Relaxed structures: F-43m AlSb(110) on P4/nmm LaCuOSe(100)

4 cells of AlSb(110) on 3 of LaCuOSe(100), with [1-10] along [001]; the film is strained by +0.3% and −1.6% in the plane and +0.7% along its normal. The learned potential PET-MAD placed the film on the substrate, for up to three pairs of terminations. DFT then relaxed up to 6 Å on each side of the interface, with the rest of the substrate held and the rest of the film rigid, and the same atoms of each slab alone.

The interface (44 Al, 27 Cu, 27 La, 27 O, 44 Sb and 27 Se atoms), relaxed in r2SCAN+rVV10:
196
Lattice="0 8.7482 0 -12.1277 0 0 0 0 56" pbc="T T F"
O -12.126 3.959 7.623
O -8.083 3.959 7.623
O -4.041 3.959 7.623
Se -10.101 7.376 7.56
Se -6.059 7.376 7.56
Se -2.016 7.376 7.56
La -10.105 2.94 7.802
La -6.062 2.94 7.802
La -2.02 2.94 7.802
Cu -12.121 8.452 8.152
Cu -8.078 8.452 8.152
Cu -4.035 8.452 8.152
La -8.084 5.516 9.49
La -4.042 5.516 9.49
La 0.001 5.516 9.49
O -10.106 4.322 9.589
O -6.063 4.322 9.589
O -2.021 4.322 9.589
Cu -10.1 8.581 9.747
Cu -6.057 8.581 9.747
Cu -2.015 8.581 9.747
Se -12.123 1.455 9.796
Se -8.08 1.455 9.796
Se -4.037 1.455 9.796
O -8.084 4.395 11.638
O -4.042 4.395 11.638
O 0.001 4.395 11.638
La -10.106 3.161 11.718
La -6.063 3.161 11.718
La -2.021 3.161 11.718
Se -10.103 7.193 11.721
Se -6.061 7.193 11.721
Se -2.018 7.193 11.721
Cu -12.123 8.653 11.74
Cu -8.08 8.653 11.74
Cu -4.038 8.653 11.74
Cu -10.106 0 13.702
Cu -6.064 0 13.702
Cu -2.021 0 13.702
Se -8.085 1.47 13.702
Se -4.043 1.47 13.702
Se 0 1.47 13.702
O -10.106 4.374 13.702
O -6.064 4.374 13.702
O -2.021 4.374 13.702
La -8.085 5.61 13.702
La -4.043 5.61 13.702
La 0 5.61 13.702
Cu -8.085 0 15.723
Cu -4.043 0 15.723
Cu 0 0 15.723
La -10.106 3.139 15.723
La -6.064 3.139 15.723
La -2.021 3.139 15.723
O -8.085 4.374 15.723
O -4.043 4.374 15.723
O 0 4.374 15.723
Se -10.106 7.278 15.723
Se -6.064 7.278 15.723
Se -2.021 7.278 15.723
Cu -10.106 0 17.744
Cu -6.064 0 17.744
Cu -2.021 0 17.744
Se -8.085 1.47 17.744
Se -4.043 1.47 17.744
Se 0 1.47 17.744
O -10.106 4.374 17.744
O -6.064 4.374 17.744
O -2.021 4.374 17.744
La -8.085 5.61 17.744
La -4.043 5.61 17.744
La 0 5.61 17.744
Cu -4.099 8.671 19.648
La -6.055 3.139 19.735
Se -10.112 7.239 19.666
Se -6.086 7.2 19.746
Cu -8.083 8.72 19.748
Cu -12.107 0.013 19.799
La -10.127 3.139 19.76
La -2 3.149 19.783
O -8.11 4.357 19.772
O -3.997 4.378 19.809
O -0.01 4.413 19.77
Se -2.007 7.306 19.835
Cu -6.083 0.003 21.619
Cu -10.145 8.721 21.616
Se -4.002 1.298 21.717
Se -8.11 1.549 21.676
O -6.05 4.334 21.748
La -12.123 5.725 21.731
Se -12.101 1.5 21.837
O -10.227 4.343 21.844
O -1.897 4.354 21.904
La -8.083 5.514 21.866
La -4.012 5.543 21.896
Cu -1.865 8.638 21.999
Cu -8.042 8.479 23.189
Se -10.006 7.211 23.501
La -6.071 2.974 23.635
O -4.087 4.019 23.573
La -2.18 2.877 23.749
O -8.024 4.069 23.749
La -10.076 3.184 23.836
Se -6.048 7.351 23.807
Cu -3.848 8.637 23.798
Cu -11.872 8.671 23.858
Se -1.772 7.326 24.109
O -0.288 3.556 24.711
Sb -10.713 1.022 26.221
Sb -4.42 1.071 26.173
Al -0.052 7.486 26.215
Sb -4.217 5.336 26.283
Al -5.77 7.489 26.319
Al -12.018 3.397 26.444
Sb -10.436 5.467 26.357
Al -5.568 3.299 27.131
Al -9.178 0.896 28.396
Sb -7.502 7.579 28.395
Al -3.012 1.038 28.488
Sb -1.534 3.234 28.534
Sb -1.547 7.569 28.452
Sb -7.734 3.171 28.559
Al -9.114 5.476 28.575
Al -3.074 5.389 28.657
Sb -10.596 0.995 30.674
Sb -4.549 1.03 30.682
Al -12.116 3.189 30.701
Al -6.115 3.184 30.717
Sb -10.639 5.414 30.741
Al -6.1 7.619 30.68
Al -0.038 7.596 30.676
Sb -4.631 5.402 30.776
Al -9.115 1.022 32.898
Al -3.052 1.022 32.898
Sb -7.599 3.209 32.898
Sb -1.536 3.209 32.898
Al -9.115 5.397 32.898
Al -3.052 5.397 32.898
Sb -7.599 7.584 32.898
Sb -1.536 7.584 32.898
Sb -10.631 1.022 35.093
Sb -4.568 1.022 35.093
Al -6.083 3.209 35.093
Al -0.02 3.209 35.093
Sb -10.631 5.397 35.093
Sb -4.568 5.397 35.093
Al -6.083 7.584 35.093
Al -0.02 7.584 35.093
Al -9.115 1.022 37.287
Al -3.052 1.022 37.287
Sb -7.599 3.209 37.287
Sb -1.536 3.209 37.287
Al -9.115 5.397 37.287
Al -3.052 5.397 37.287
Sb -7.599 7.584 37.287
Sb -1.536 7.584 37.287
Sb -10.631 1.022 39.482
Sb -4.568 1.022 39.482
Al -6.083 3.209 39.482
Al -0.02 3.209 39.482
Sb -10.631 5.397 39.482
Sb -4.568 5.397 39.482
Al -6.083 7.584 39.482
Al -0.02 7.584 39.482
Al -9.115 1.022 41.677
Al -3.052 1.022 41.677
Sb -7.599 3.209 41.677
Sb -1.536 3.209 41.677
Al -9.115 5.397 41.677
Al -3.052 5.397 41.677
Sb -7.599 7.584 41.677
Sb -1.536 7.584 41.677
Al -6.065 3.219 43.846
Al -0.002 3.219 43.846
Al -6.065 7.593 43.846
Al -0.002 7.593 43.846
Sb -10.603 1.032 43.893
Sb -4.539 1.032 43.893
Sb -10.603 5.406 43.893
Sb -4.539 5.406 43.893
Sb -7.616 3.226 46.018
Sb -1.552 3.226 46.018
Sb -7.616 7.6 46.018
Sb -1.552 7.6 46.018
Al -9.146 1.039 46.163
Al -3.082 1.039 46.163
Al -9.146 5.414 46.163
Al -3.082 5.414 46.163
Al -11.666 3.225 47.71
Al -5.602 3.225 47.71
Al -11.666 7.599 47.71
Al -5.602 7.599 47.71
Sb -10.425 1.037 48.511
Sb -4.362 1.037 48.511
Sb -10.425 5.411 48.511
Sb -4.362 5.411 48.511

The strained slab of F-43m AlSb(110) alone (44 Al and 44 Sb atoms), relaxed in r2SCAN+rVV10:
88
Lattice="0 8.7482 0 -12.1277 0 0 0 0 35.84" pbc="T T F"
Sb -10.406 1.024 6.681
Sb -4.342 1.025 6.681
Sb -10.406 5.398 6.681
Sb -4.342 5.4 6.681
Al -11.661 3.212 7.48
Al -5.596 3.213 7.48
Al -11.661 7.586 7.48
Al -5.597 7.587 7.48
Al -9.14 1.024 9.047
Al -3.076 1.024 9.047
Al -9.14 5.398 9.047
Al -3.076 5.399 9.047
Sb -7.606 3.211 9.179
Sb -1.542 3.211 9.179
Sb -7.606 7.585 9.179
Sb -1.542 7.586 9.179
Sb -10.594 1.021 11.312
Sb -4.53 1.021 11.312
Sb -10.594 5.396 11.312
Sb -4.53 5.395 11.311
Al -12.124 3.208 11.362
Al -6.06 3.209 11.361
Al -12.124 7.582 11.362
Al -6.06 7.582 11.361
Al -9.104 1.015 13.53
Al -3.04 1.015 13.53
Sb -7.588 3.202 13.53
Sb -1.524 3.202 13.53
Al -9.104 5.389 13.53
Al -3.04 5.389 13.53
Sb -7.588 7.577 13.53
Sb -1.524 7.577 13.53
Sb -10.62 1.015 15.725
Sb -4.556 1.015 15.725
Al -6.072 3.202 15.725
Al -0.008 3.202 15.725
Sb -10.62 5.389 15.725
Sb -4.556 5.389 15.725
Al -6.072 7.577 15.725
Al -0.008 7.577 15.725
Al -9.104 1.015 17.919
Al -3.04 1.015 17.919
Sb -7.588 3.202 17.919
Sb -1.524 3.202 17.919
Al -9.104 5.389 17.919
Al -3.04 5.389 17.919
Sb -7.588 7.577 17.919
Sb -1.524 7.577 17.919
Sb -10.62 1.015 20.114
Sb -4.556 1.015 20.114
Al -6.072 3.202 20.114
Al -0.008 3.202 20.114
Sb -10.62 5.389 20.114
Sb -4.556 5.389 20.114
Al -6.072 7.577 20.114
Al -0.008 7.577 20.114
Al -9.104 1.015 22.309
Al -3.04 1.015 22.309
Sb -7.588 3.202 22.309
Sb -1.524 3.202 22.309
Al -9.104 5.389 22.309
Al -3.04 5.389 22.309
Sb -7.588 7.577 22.309
Sb -1.524 7.577 22.309
Sb -10.591 1.025 24.525
Sb -4.528 1.025 24.525
Al -12.118 3.212 24.478
Al -6.054 3.212 24.478
Sb -10.591 5.399 24.525
Sb -4.528 5.399 24.525
Al -12.118 7.586 24.478
Al -6.054 7.586 24.478
Sb -7.605 3.219 26.65
Sb -1.541 3.219 26.65
Sb -7.605 7.593 26.65
Sb -1.541 7.593 26.65
Al -9.135 1.032 26.795
Al -3.071 1.032 26.795
Al -9.135 5.407 26.795
Al -3.071 5.407 26.795
Al -11.655 3.218 28.342
Al -5.591 3.218 28.342
Al -11.655 7.592 28.342
Al -5.591 7.592 28.342
Sb -10.414 1.03 29.143
Sb -4.35 1.03 29.143
Sb -10.414 5.404 29.143
Sb -4.35 5.404 29.143
